Relaxed point defects in CeHf3O8 (P1)

Each is one defect in a periodic cell, named by the atoms that it adds and removes. Nearby atoms may have rearranged, and its site needn't be the most stable one. Unless it was free, the lattice is the bulk crystal's, which may come from another functional.

N in place of one O atom (Ce8Hf24NO63, charge +1), loosely relaxed in r2SCAN:
96
Lattice="0.0699 0.2629 -10.6179 0.3277 -10.2151 -5.3058 -10.2731 0.1234 -5.3063" pbc="T T T"
Hf -9.782 -7.225 -18.847
Hf -7.398 -9.749 -18.496
O -7.069 -6.33 -17.77
O -8.837 -8.536 -17.442
N -8.474 -6.008 -17.348
O -6.493 -8.984 -16.758
Hf -7.535 -7.393 -15.966
Ce -9.995 -4.82 -15.961
O -5.814 -6.667 -15.206
O -3.275 -8.56 -14.763
O -8.543 -3.416 -14.756
O -8.465 -8.629 -14.654
O -3.337 -6.024 -14.633
O -8.643 -0.87 -14.577
O -8.514 -6.086 -14.506
O -0.572 -9.155 -13.983
O -5.789 -9.091 -14.022
O -5.889 -3.978 -13.982
Hf -9.916 -7.372 -13.463
Hf -4.695 -7.339 -13.535
Hf -10.015 -2.188 -13.524
Hf -4.862 -2.164 -13.494
Hf -7.447 -9.908 -13.174
Hf -2.273 -9.919 -13.222
Hf -7.589 -4.734 -13.182
Hf -2.416 -4.715 -13.222
O -1.059 -6.444 -12.46
O -6.442 -1.265 -12.472
O -6.277 -6.444 -12.429
O -3.682 -8.641 -12.225
O -8.988 -3.467 -12.2
O -3.824 -3.484 -12.198
O -8.843 -8.627 -12.136
O -3.588 -6.135 -12.06
O -8.796 -6.133 -11.993
O -8.924 -0.957 -12.019
O -3.766 -0.999 -11.983
O -1.42 -9.161 -11.455
O -6.54 -9.097 -11.44
O -1.525 -3.978 -11.447
O -6.699 -3.945 -11.436
Hf -7.528 -7.392 -10.851
Hf -2.309 -7.4 -10.943
Hf -2.513 -2.28 -10.853
Hf -7.68 -2.218 -10.891
Ce -9.94 -10.071 -10.597
Ce -4.936 -4.923 -10.648
Ce -5.076 0.25 -10.627
O -0.644 -6.899 -9.879
O -0.853 -1.666 -9.856
O -6.027 -1.648 -9.843
O -5.873 -6.816 -9.735
O -3.265 -8.695 -9.48
O -8.623 -3.477 -9.461
O -8.413 -8.676 -9.392
O -3.298 -6.189 -9.374
O -3.445 -3.541 -9.439
O -8.579 -6.116 -9.333
O -8.697 -0.999 -9.277
O -3.541 -1.014 -9.272
O -5.741 -9.307 -8.707
O -0.632 -9.303 -8.656
O -5.913 -4.101 -8.711
O -0.767 -4.134 -8.706
Hf -4.536 -7.61 -8.367
Hf -10.069 -2.271 -8.212
Hf -4.905 -2.307 -8.21
Hf -7.7 -4.687 -7.998
Hf -2.269 -10.121 -7.862
Hf -2.477 -4.858 -7.929
O -1.263 -6.594 -7.181
O -6.469 -1.365 -7.16
O -1.327 -1.432 -7.174
O -3.676 -8.823 -6.909
O -3.874 -3.593 -6.891
O -9.058 -3.543 -6.882
O -3.829 -6.305 -6.798
O -8.958 -1.07 -6.689
O -3.799 -1.098 -6.711
O -1.617 -4.102 -6.156
O -6.712 -4.026 -6.212
O -1.421 -9.255 -6.113
Hf -2.443 -7.543 -5.583
Hf -2.563 -2.372 -5.576
Hf -7.723 -2.369 -5.545
Ce -5.136 0.089 -5.367
Ce -4.978 -4.961 -5.296
Ce 0.149 -5.037 -5.333
Ce 0.011 0.124 -5.332
O -0.758 -6.986 -4.557
O -6.032 -1.832 -4.551
O -0.919 -1.788 -4.543
O -3.472 -3.649 -4.125
O -3.583 -1.135 -3.962
O -0.795 -4.221 -3.385
O -1.372 -1.545 -1.854

N in place of one O atom (Ce8Hf24NO63, charge +3), loosely relaxed in r2SCAN:
96
Lattice="0.0699 0.2629 -10.6179 0.3277 -10.2151 -5.3058 -10.2731 0.1234 -5.3063" pbc="T T T"
O -8.669 -8.648 -17.597
O -8.835 -6.098 -17.386
O -6.463 -9.066 -16.669
Hf -7.472 -7.32 -16.229
O -5.734 -6.772 -15.24
O -8.452 -8.58 -14.82
O -3.229 -8.58 -14.737
O -3.192 -6.06 -14.661
O -8.47 -6.033 -14.698
O -8.568 -3.313 -14.712
O -8.701 -0.703 -14.553
O -0.606 -9.28 -14.099
O -5.879 -3.984 -14.012
O -5.716 -9.174 -13.905
Hf -9.859 -7.351 -13.588
Hf -4.647 -7.373 -13.564
Hf -4.825 -2.195 -13.525
Hf -10.039 -2.134 -13.504
Hf -7.628 -4.69 -13.286
Hf -7.423 -9.981 -13.204
Hf -2.295 -9.954 -13.2
Hf -2.456 -4.689 -13.203
Hf -7.545 0.179 -13.053
Hf 0.063 -7.632 -13.041
O -6.337 -6.514 -12.629
O -1.279 -6.284 -12.36
O -6.414 -1.386 -12.394
O -8.827 -8.663 -12.293
O -3.631 -8.644 -12.161
O -8.824 -6.102 -12.161
O -9.027 -3.477 -12.19
O -3.849 -3.449 -12.16
O -3.713 -6.114 -12.056
O -3.759 -0.938 -12.016
O -8.899 -1.059 -11.926
O -1.145 -8.807 -11.672
O -1.5 -3.828 -11.525
O -6.767 -4.065 -11.447
O -6.697 -9.216 -11.342
Hf -7.436 -7.34 -11.167
Hf -2.542 -2.225 -10.858
Hf -2.47 -7.356 -10.844
Hf -7.678 -2.344 -10.787
Ce -4.833 -10.07 -10.626
Ce -4.955 -4.873 -10.615
Ce 0.182 -4.877 -10.637
Ce -10.218 0.185 -10.601
Ce -5.046 0.243 -10.564
O -5.813 -6.893 -9.968
O -0.865 -1.657 -9.852
O -0.773 -6.76 -9.808
O -6.021 -1.699 -9.807
N -9.212 -7.463 -9.592
O -3.313 -8.711 -9.452
O -8.392 -6.279 -9.517
O -8.613 -3.634 -9.416
O -3.44 -3.523 -9.423
O -3.406 -6.159 -9.297
O -3.542 -1.016 -9.252
O -8.709 -1.077 -9.232
O -0.662 -9.264 -8.776
O -5.85 -9.254 -8.664
O -5.949 -4.139 -8.664
O -0.777 -4.074 -8.688
Hf -4.801 -7.472 -8.244
Hf -10.096 -2.365 -8.174
Hf -4.913 -2.327 -8.174
Hf -2.331 -10.03 -7.923
Hf -2.478 -4.842 -7.915
Hf -7.627 -4.913 -7.839
O -6.388 -6.598 -7.207
O -6.48 -1.428 -7.122
O -1.321 -1.326 -7.108
O -1.18 -6.574 -7.049
O -3.723 -8.737 -6.884
O -9.032 -3.643 -6.867
O -3.883 -3.6 -6.864
O -3.699 -6.253 -6.755
O -8.967 -1.141 -6.687
O -3.81 -1.082 -6.68
O -1.418 -9.207 -6.201
O -1.591 -4.047 -6.167
O -6.759 -4.101 -6.133
Hf -2.471 -7.554 -5.671
Hf -7.713 -2.37 -5.551
Hf -2.581 -2.368 -5.545
Ce 0.16 -4.982 -5.404
Ce -4.966 -5.052 -5.319
O -0.916 -1.809 -4.515
O -6.115 -1.735 -4.457
O -0.345 -7.092 -4.385
O -3.498 -3.645 -4.116
O -3.591 -1.13 -3.983
O -0.833 -4.264 -3.443
O -1.335 -1.46 -1.838
Ce -0.051 -0.031 -0.113

N in place of one O atom (Ce8Hf24NO63, charge +2, atomic moments summing to 0.7 μB), loosely relaxed in r2SCAN:
96
Lattice="0.0699 0.2629 -10.6179 0.3277 -10.2151 -5.3058 -10.2731 0.1234 -5.3063" pbc="T T T"
Hf -9.87 -7.304 -18.907
Hf -7.407 -9.744 -18.522
O -6.943 -6.295 -17.712
O -8.826 -8.456 -17.439
N -8.204 -5.995 -17.257
O -6.493 -9.013 -16.78
Hf -7.476 -7.48 -15.884
Ce -10.032 -4.802 -15.908
O -5.794 -6.644 -15.191
O -3.281 -8.566 -14.769
O -8.55 -3.433 -14.772
O -8.487 -8.657 -14.638
O -3.325 -6.023 -14.642
O -8.643 -0.883 -14.59
O -8.518 -6.105 -14.485
O -5.834 -9.046 -14.068
O -0.588 -9.176 -14.019
O -5.893 -3.978 -13.985
Hf -4.679 -7.337 -13.536
Hf -10.011 -2.18 -13.522
Hf -4.866 -2.168 -13.502
Hf -9.926 -7.378 -13.449
Hf -7.442 -9.927 -13.177
Hf -2.292 -9.93 -13.224
Hf -7.581 -4.749 -13.173
Hf -2.416 -4.709 -13.239
O -6.445 -1.271 -12.485
O -6.258 -6.435 -12.418
O -0.983 -6.429 -12.446
O -3.69 -8.655 -12.232
O -8.983 -3.464 -12.21
O -3.815 -3.488 -12.207
O -8.849 -8.647 -12.14
O -3.55 -6.144 -12.076
O -8.788 -6.145 -11.958
O -3.761 -1.008 -11.995
O -8.928 -0.932 -12.036
O -6.534 -9.089 -11.461
O -1.402 -9.135 -11.489
O -1.518 -3.986 -11.451
O -6.692 -3.938 -11.439
Hf -2.308 -7.403 -10.938
Hf -2.518 -2.286 -10.856
Hf -7.676 -2.204 -10.914
Hf -7.524 -7.413 -10.844
Ce -4.928 -4.933 -10.671
Ce -5.065 0.236 -10.639
O -0.654 -6.873 -9.867
O -0.851 -1.687 -9.86
O -6.031 -1.635 -9.847
O -5.904 -6.796 -9.713
O -3.269 -8.696 -9.499
O -8.62 -3.48 -9.482
O -8.424 -8.697 -9.41
O -3.308 -6.193 -9.383
O -3.439 -3.546 -9.444
O -8.701 -1.009 -9.293
O -3.536 -1.021 -9.284
O -8.62 -6.137 -9.239
O -5.754 -9.302 -8.725
O -0.648 -9.291 -8.677
O -5.907 -4.083 -8.742
O -0.769 -4.136 -8.711
Hf -4.538 -7.611 -8.379
Hf -10.068 -2.282 -8.222
Hf -4.901 -2.308 -8.221
Hf -7.688 -4.661 -8.057
Hf -2.272 -10.128 -7.876
Hf -2.491 -4.864 -7.931
O -1.265 -6.588 -7.183
O -6.457 -1.356 -7.171
O -1.322 -1.422 -7.174
O -3.682 -8.829 -6.925
O -9.066 -3.587 -6.897
O -3.875 -3.594 -6.897
O -3.83 -6.305 -6.811
O -8.95 -1.102 -6.708
O -3.792 -1.099 -6.72
O -1.611 -4.096 -6.172
O -6.705 -4.022 -6.246
O -1.423 -9.254 -6.134
Hf -2.464 -7.55 -5.605
Hf -7.718 -2.388 -5.557
Hf -2.561 -2.372 -5.584
Ce -5.141 0.077 -5.373
Ce 0.142 -5.042 -5.337
Ce -4.974 -4.949 -5.299
Ce 0.001 0.121 -5.34
O -0.779 -7.005 -4.58
O -6.032 -1.848 -4.564
O -0.927 -1.778 -4.542
O -3.467 -3.65 -4.129
O -3.589 -1.138 -3.972
O -0.801 -4.216 -3.407
O -1.36 -1.539 -1.853
Ce -0.004 -0.021 -0.033

N in place of one O atom (Ce8Hf24NO63, atomic moments summing to 0.7 μB), loosely relaxed in r2SCAN:
96
Lattice="0.0699 0.2629 -10.6179 0.3277 -10.2151 -5.3058 -10.2731 0.1234 -5.3063" pbc="T T T"
Hf -9.898 -7.231 -18.8
Hf -7.39 -9.776 -18.491
O -8.818 -8.503 -17.491
O -8.762 -5.999 -17.32
O -6.523 -8.994 -16.748
Hf -7.51 -7.281 -16.182
Ce -4.76 -9.95 -15.938
O -5.824 -6.715 -15.186
O -8.418 -8.573 -14.757
O -3.269 -8.565 -14.755
O -8.565 -3.378 -14.751
O -8.507 -6.043 -14.596
O -3.362 -6.041 -14.592
O -8.651 -0.843 -14.601
O -5.745 -9.159 -14.003
O -0.615 -9.139 -13.99
O -5.892 -3.974 -13.999
Hf -9.877 -7.347 -13.525
Hf -4.717 -7.348 -13.527
Hf -10.02 -2.164 -13.52
Hf -4.869 -2.17 -13.519
Hf -7.441 -9.92 -13.22
Hf -2.299 -9.912 -13.203
Hf -7.591 -4.723 -13.219
Hf -2.442 -4.728 -13.214
O -6.303 -6.449 -12.523
O -1.179 -6.443 -12.482
O -6.45 -1.312 -12.471
O -8.833 -8.635 -12.219
O -3.693 -8.636 -12.199
O -8.997 -3.461 -12.2
O -3.84 -3.46 -12.2
O -8.792 -6.12 -12.032
O -3.636 -6.128 -12.013
O -8.929 -0.959 -12.014
O -3.774 -0.953 -12.011
O -6.553 -9.137 -11.47
O -1.405 -9.118 -11.452
O -1.555 -3.947 -11.454
O -6.717 -3.979 -11.447
Hf -7.506 -7.393 -10.932
Hf -2.392 -7.412 -10.869
Hf -7.685 -2.257 -10.877
Hf -2.526 -2.234 -10.877
Ce -4.796 -10.072 -10.617
Ce 0.354 -10.074 -10.63
Ce -4.937 -4.897 -10.627
Ce 0.211 -4.891 -10.633
O -5.83 -6.86 -9.886
O -0.709 -6.837 -9.87
O -6.01 -1.685 -9.863
O -0.855 -1.656 -9.868
N -8.389 -8.69 -9.438
O -3.289 -8.695 -9.441
O -8.595 -3.565 -9.442
O -3.441 -3.522 -9.443
O -8.526 -6.259 -9.277
O -3.382 -6.173 -9.279
O -8.69 -1.026 -9.286
O -3.543 -1.004 -9.278
O -5.735 -9.314 -8.658
O -0.626 -9.281 -8.685
O -5.924 -4.124 -8.681
O -0.773 -4.096 -8.689
Hf -4.755 -7.482 -8.211
Hf -10.063 -2.312 -8.207
Hf -4.906 -2.309 -8.209
Hf -2.321 -10.041 -7.901
Hf -7.623 -4.888 -7.902
Hf -2.465 -4.863 -7.904
O -6.353 -6.595 -7.19
O -1.191 -6.585 -7.178
O -6.498 -1.428 -7.184
O -1.339 -1.406 -7.181
O -3.719 -8.765 -6.888
O -9.027 -3.596 -6.891
O -3.869 -3.596 -6.891
O -3.67 -6.259 -6.707
O -8.972 -1.086 -6.707
O -3.816 -1.091 -6.699
O -1.444 -9.258 -6.141
O -6.753 -4.097 -6.148
O -1.585 -4.088 -6.142
Hf -2.43 -7.544 -5.57
Hf -7.72 -2.368 -5.578
Hf -2.567 -2.375 -5.566
Ce 0.316 -10.179 -5.323
Ce -4.981 -5.032 -5.323
Ce 0.175 -5.043 -5.323
O -6.043 -1.807 -4.56
O -0.889 -1.805 -4.562
O -0.765 -6.962 -4.547
O -3.479 -3.656 -4.136
O -3.569 -1.136 -3.973
O -0.811 -4.243 -3.378
O -1.38 -1.551 -1.884

N in place of one O atom (Ce16Hf48NO127, charge -1), relaxed in r2SCAN:
192
Lattice="10.0154 10.3547 -0.0058 -0.3626 10.0837 10.6148 10.2382 -0.2548 10.6152" pbc="T T T"
O 1.503 1.398 1.182
O 6.509 6.569 1.168
O 4.03 5.974 1.91
O 9.025 11.143 1.924
Hf 7.483 5.226 2.713
Hf 12.492 10.396 2.713
O 3.65 3.521 3.446
O 8.607 8.671 3.432
O 6.084 6.493 3.717
O 11.075 11.63 3.717
N 1.112 3.839 3.913
O 6.302 3.829 3.917
O 6.133 8.997 3.916
O 11.292 8.993 3.914
O 3.244 6.046 4.449
O 3.36 0.832 4.463
O 8.366 6.007 4.47
O 8.199 11.161 4.477
Hf 2.347 2.556 5.044
Hf 7.379 7.715 5.046
Ce -0.154 5.009 5.245
Ce 5.111 -0.116 5.293
Ce 4.962 5.045 5.282
Ce 9.978 10.236 5.289
O 4.038 3.134 6.071
O 3.895 8.302 6.064
O 9.052 8.288 6.057
O 8.893 13.433 6.067
O 6.609 1.263 6.476
O 1.335 6.435 6.484
O 6.466 6.434 6.474
O 11.617 6.439 6.472
O 6.314 11.608 6.479
O 11.464 11.603 6.476
O 6.52 3.781 6.647
O 6.371 8.955 6.645
O 11.525 8.956 6.645
O 11.378 14.118 6.675
O 3.987 5.85 7.234
O 9.137 5.852 7.233
O 3.831 11.027 7.237
O 8.992 11.011 7.244
O 14.14 11.038 7.229
O 8.842 16.205 7.232
Hf 5.152 2.486 7.713
Hf 5.005 7.653 7.71
Hf 10.159 7.662 7.711
Hf 10.012 12.832 7.709
Hf 7.443 5.093 8.02
Hf 12.599 5.099 8.017
Hf 7.296 10.264 8.019
Hf 12.448 10.274 8.014
Hf 17.607 10.272 8.019
Hf 12.301 15.449 8.007
O 8.723 3.376 8.746
O 3.417 8.543 8.742
O 8.571 8.545 8.742
O 13.729 8.558 8.741
O 8.429 13.726 8.752
O 13.589 13.73 8.752
O 6.04 6.363 9.028
O 11.195 6.37 9.021
O 5.892 11.539 9.029
O 11.047 11.543 9.03
O 16.202 11.546 9.025
O 10.899 16.714 9.029
O 6.251 3.698 9.225
O 11.4 3.704 9.204
O 0.941 8.868 9.226
O 6.098 8.869 9.223
O 11.252 8.877 9.22
O 16.408 8.883 9.224
O 5.952 14.046 9.222
O 11.11 14.05 9.231
O 8.472 0.704 9.784
O 3.172 5.876 9.777
O 8.324 5.877 9.777
O 13.477 5.884 9.771
O 3.021 11.035 9.782
O 8.176 11.047 9.78
O 13.332 11.055 9.773
O 8.03 16.221 9.779
Hf 7.501 2.417 10.365
Hf 2.187 7.585 10.354
Hf 7.344 7.586 10.355
Hf 12.495 7.589 10.356
Hf 7.196 12.763 10.354
Hf 12.354 12.766 10.354
Ce 10.237 -0.233 10.623
Ce 4.932 4.922 10.6
Ce 10.092 4.927 10.601
Ce 15.239 4.936 10.612
Ce 4.788 10.102 10.605
Ce 9.941 10.105 10.6
Ce 15.095 10.107 10.6
Ce 9.796 15.274 10.596
O 9.165 3.003 11.381
O 3.859 8.161 11.368
O 9.013 8.169 11.367
O 14.166 8.167 11.366
O 3.737 13.309 11.355
O 8.871 13.332 11.367
O 14.019 13.344 11.37
O 8.725 18.505 11.363
O 6.428 6.305 11.783
O 11.566 6.319 11.774
O 6.293 11.475 11.784
O 11.438 11.485 11.783
O 16.59 11.487 11.78
O 11.291 16.657 11.78
O 11.667 3.667 11.896
O 16.49 14.006 11.948
O 6.335 8.825 11.953
O 11.488 8.837 11.953
O 16.637 8.831 11.953
O 6.198 13.998 11.954
O 11.342 14.004 11.953
O 11.196 19.175 11.95
O 9.103 5.726 12.545
O 3.81 10.886 12.544
O 8.959 10.897 12.543
O 14.107 10.908 12.534
O 8.814 16.067 12.54
O 13.959 16.076 12.533
Hf 4.974 7.524 13.02
Hf 10.131 7.532 13.021
Hf 15.269 7.522 13.023
Hf 4.833 12.697 13.023
Hf 9.983 12.704 13.021
Hf 15.135 12.708 13.02
Hf 9.834 17.875 13.02
Hf 10.313 2.386 13.051
Hf 7.265 10.133 13.329
Hf 12.42 10.144 13.33
Hf 17.574 10.141 13.325
Hf 12.272 15.311 13.324
Hf 17.432 15.311 13.332
Hf 12.534 4.947 13.358
O 8.543 8.427 14.05
O 13.697 8.443 14.048
O 13.543 13.596 14.048
O 18.66 13.581 14.044
O 13.403 18.764 14.048
O 8.405 13.594 14.053
O 11.176 6.277 14.337
O 5.863 11.404 14.337
O 11.015 11.416 14.337
O 16.161 11.411 14.331
O 10.865 16.577 14.331
O 16.004 16.584 14.329
O 6.068 8.738 14.529
O 11.222 8.764 14.531
O 11.075 13.919 14.528
O 16.21 13.922 14.529
O 8.277 5.752 15.074
O 8.147 10.92 15.085
O 13.301 10.931 15.085
O 13.147 16.091 15.084
Hf 7.316 7.447 15.658
Hf 12.461 7.461 15.663
Hf 7.165 12.627 15.667
Hf 12.32 12.637 15.662
Hf 17.475 12.635 15.654
Hf 12.172 17.803 15.662
Ce 9.907 9.972 15.911
Ce 15.062 9.974 15.907
Ce 9.761 15.143 15.904
Ce 14.916 15.151 15.908
O 8.975 8.041 16.676
O 8.837 13.204 16.676
O 13.989 13.212 16.677
O 13.841 18.382 16.671
O 11.402 11.355 17.093
O 16.406 16.532 17.086
O 11.447 8.703 17.26
O 11.309 13.874 17.252
O 16.461 13.877 17.258
O 16.309 19.053 17.262
O 13.927 15.948 17.845
O 8.917 10.77 17.851
Hf 10.088 7.383 18.32
Hf 9.949 12.573 18.33
Hf 15.102 12.578 18.329
Hf 14.954 17.753 18.327
Hf 12.378 10.004 18.639
Hf 17.397 15.189 18.628
O 13.511 13.466 19.357
O 18.516 18.638 19.351
O 10.977 11.281 19.647
O 15.987 16.46 19.639
Hf 12.285 12.507 20.965
Hf 17.291 17.68 20.966

Sn in place of one Hf atom (Ce8Hf23O64Sn, charge +2), loosely relaxed in r2SCAN:
96
Lattice="0.0699 0.2629 -10.6179 0.3277 -10.2151 -5.3058 -10.2731 0.1234 -5.3063" pbc="T T T"
O -8.765 -8.609 -17.588
O -8.809 -6.052 -17.429
O -6.518 -9.056 -16.689
Hf -7.501 -7.313 -16.233
O -5.801 -6.773 -15.224
O -8.432 -8.582 -14.778
O -3.226 -8.573 -14.722
O -8.484 -6.026 -14.689
O -8.563 -3.309 -14.717
O -3.357 -6.045 -14.595
O -8.703 -0.696 -14.577
O -0.574 -9.256 -14.093
O -5.727 -9.179 -13.959
O -5.895 -3.967 -14.025
Hf -9.866 -7.355 -13.565
Hf -4.665 -7.37 -13.554
Hf -10.032 -2.155 -13.496
Hf -4.827 -2.205 -13.53
Sn 0.164 -7.518 -13.313
Hf -7.623 -4.687 -13.268
Hf -7.437 -9.964 -13.235
Hf -2.292 -9.94 -13.185
Hf -2.448 -4.723 -13.217
Hf -7.566 0.208 -13.07
O -6.287 -6.455 -12.601
O -1.24 -6.399 -12.405
O -6.424 -1.356 -12.416
O -8.833 -8.655 -12.217
O -3.68 -8.656 -12.165
O -9.022 -3.495 -12.184
O -3.843 -3.471 -12.184
O -8.785 -6.132 -12.137
O -3.657 -6.135 -12.012
O -3.758 -0.964 -12.012
O -8.907 -1.053 -11.949
O -1.279 -8.973 -11.576
O -6.731 -4.035 -11.458
O -1.54 -3.921 -11.477
O -6.622 -9.191 -11.429
Hf -7.377 -7.355 -11.155
Hf -2.549 -2.262 -10.854
Hf -2.433 -7.4 -10.839
Hf -7.688 -2.345 -10.801
Ce -4.818 -10.084 -10.619
Ce -4.926 -4.894 -10.613
Ce 0.192 -4.888 -10.635
Ce -5.054 0.25 -10.586
O -5.749 -6.925 -9.974
O -0.867 -1.683 -9.856
O -0.743 -6.798 -9.832
O -6.019 -1.693 -9.829
O -8.299 -6.174 -9.498
O -3.299 -8.725 -9.434
O -8.599 -3.653 -9.412
O -3.436 -3.533 -9.429
O -8.477 -7.655 -9.308
O -3.385 -6.181 -9.26
O -8.704 -1.082 -9.259
O -3.54 -1.015 -9.263
O -5.834 -9.275 -8.672
O -0.647 -9.275 -8.719
O -5.923 -4.13 -8.677
O -0.768 -4.092 -8.684
Hf -4.773 -7.487 -8.21
Hf -10.081 -2.359 -8.202
Hf -4.904 -2.324 -8.187
Hf -2.351 -10.024 -7.916
Hf -2.461 -4.865 -7.897
Hf -7.606 -4.869 -7.834
O -6.355 -6.575 -7.193
O -1.162 -6.573 -7.11
O -6.475 -1.429 -7.142
O -1.324 -1.367 -7.134
O -3.75 -8.773 -6.879
O -9.034 -3.614 -6.855
O -3.875 -3.607 -6.876
O -3.659 -6.268 -6.704
O -8.955 -1.123 -6.713
O -3.802 -1.088 -6.684
O -1.451 -9.226 -6.177
O -6.743 -4.069 -6.133
O -1.585 -4.072 -6.146
Hf -2.409 -7.528 -5.564
Hf -7.713 -2.353 -5.556
Hf -2.576 -2.386 -5.551
Ce 0.125 -5.095 -5.379
Ce -4.974 -5.072 -5.323
Ce 0.031 0.093 -5.316
O -0.76 -6.943 -4.45
O -0.922 -1.793 -4.522
O -6.107 -1.738 -4.472
O -3.49 -3.659 -4.121
O -3.587 -1.143 -3.976
O -0.83 -4.241 -3.399
O -1.326 -1.488 -1.821
Ce -0.083 -0.075 -0.151

Sn in place of one Hf atom (Ce8Hf23O64Sn, charge -2), loosely relaxed in r2SCAN:
96
Lattice="0.0699 0.2629 -10.6179 0.3277 -10.2151 -5.3058 -10.2731 0.1234 -5.3063" pbc="T T T"
Sn -9.87 -7.278 -18.848
Hf -7.409 -9.776 -18.524
O -8.829 -8.472 -17.514
O -8.719 -5.982 -17.31
O -6.589 -9.03 -16.742
Hf -7.499 -7.281 -16.181
Ce -4.77 -9.948 -15.944
O -5.815 -6.747 -15.182
O -8.413 -8.557 -14.737
O -3.249 -8.56 -14.732
O -8.549 -3.389 -14.738
O -8.499 -6.046 -14.585
O -3.349 -6.044 -14.597
O -8.648 -0.873 -14.603
O -5.741 -9.16 -13.97
O -0.601 -9.226 -13.983
O -5.886 -3.992 -13.976
Hf -9.87 -7.346 -13.517
Hf -4.712 -7.345 -13.521
Hf -10.024 -2.174 -13.526
Hf -4.865 -2.174 -13.523
Hf -7.443 -9.901 -13.212
Hf -2.317 -9.918 -13.209
Hf -7.591 -4.725 -13.21
Hf -2.445 -4.724 -13.224
O -6.302 -6.47 -12.489
O -1.155 -6.487 -12.503
O -6.462 -1.3 -12.498
O -8.857 -8.632 -12.197
O -3.712 -8.637 -12.195
O -9 -3.453 -12.199
O -3.851 -3.461 -12.205
O -8.777 -6.132 -12.023
O -3.615 -6.135 -12.026
O -8.934 -0.955 -12.032
O -3.778 -0.964 -12.025
O -1.446 -9.149 -11.455
O -6.609 -9.156 -11.428
O -6.735 -3.97 -11.444
O -1.594 -3.982 -11.449
Hf -7.536 -7.413 -10.877
Hf -2.384 -7.425 -10.877
Hf -2.541 -2.254 -10.883
Hf -7.684 -2.244 -10.885
Ce -4.803 -10.074 -10.626
Ce 0.349 -10.067 -10.631
Ce -4.943 -4.908 -10.63
Ce 0.213 -4.891 -10.638
O -5.843 -6.891 -9.884
O -0.702 -6.876 -9.878
O -6.009 -1.699 -9.877
O -0.848 -1.722 -9.89
O -8.448 -8.69 -9.418
O -3.281 -8.696 -9.426
O -8.589 -3.513 -9.432
O -3.434 -3.52 -9.437
O -8.513 -6.176 -9.291
O -3.379 -6.177 -9.283
O -8.686 -0.999 -9.289
O -3.539 -1.008 -9.288
O -5.774 -9.299 -8.654
O -0.627 -9.292 -8.663
O -5.92 -4.126 -8.671
O -0.766 -4.121 -8.659
Hf -4.749 -7.474 -8.215
Hf -10.052 -2.309 -8.217
Hf -4.905 -2.314 -8.221
Hf -2.337 -10.038 -7.901
Hf -7.627 -4.862 -7.905
Hf -2.47 -4.864 -7.902
O -6.331 -6.603 -7.183
O -1.193 -6.6 -7.184
O -6.492 -1.427 -7.189
O -1.351 -1.446 -7.19
O -3.746 -8.763 -6.886
O -9.035 -3.587 -6.893
O -3.88 -3.591 -6.897
O -3.659 -6.267 -6.716
O -8.96 -1.095 -6.726
O -3.816 -1.096 -6.717
O -1.484 -9.277 -6.14
O -6.766 -4.096 -6.138
O -1.623 -4.111 -6.126
Hf -2.428 -7.556 -5.573
Hf -7.718 -2.379 -5.574
Hf -2.565 -2.379 -5.576
Ce -4.98 -5.036 -5.332
Ce 0.182 -5.027 -5.318
O -0.727 -7.02 -4.584
O -6.039 -1.834 -4.567
O -0.885 -1.829 -4.569
O -3.47 -3.65 -4.123
O -3.566 -1.138 -3.978
O -0.807 -4.246 -3.357
O -1.371 -1.555 -1.88
Ce -0.022 -0.003 -0.035
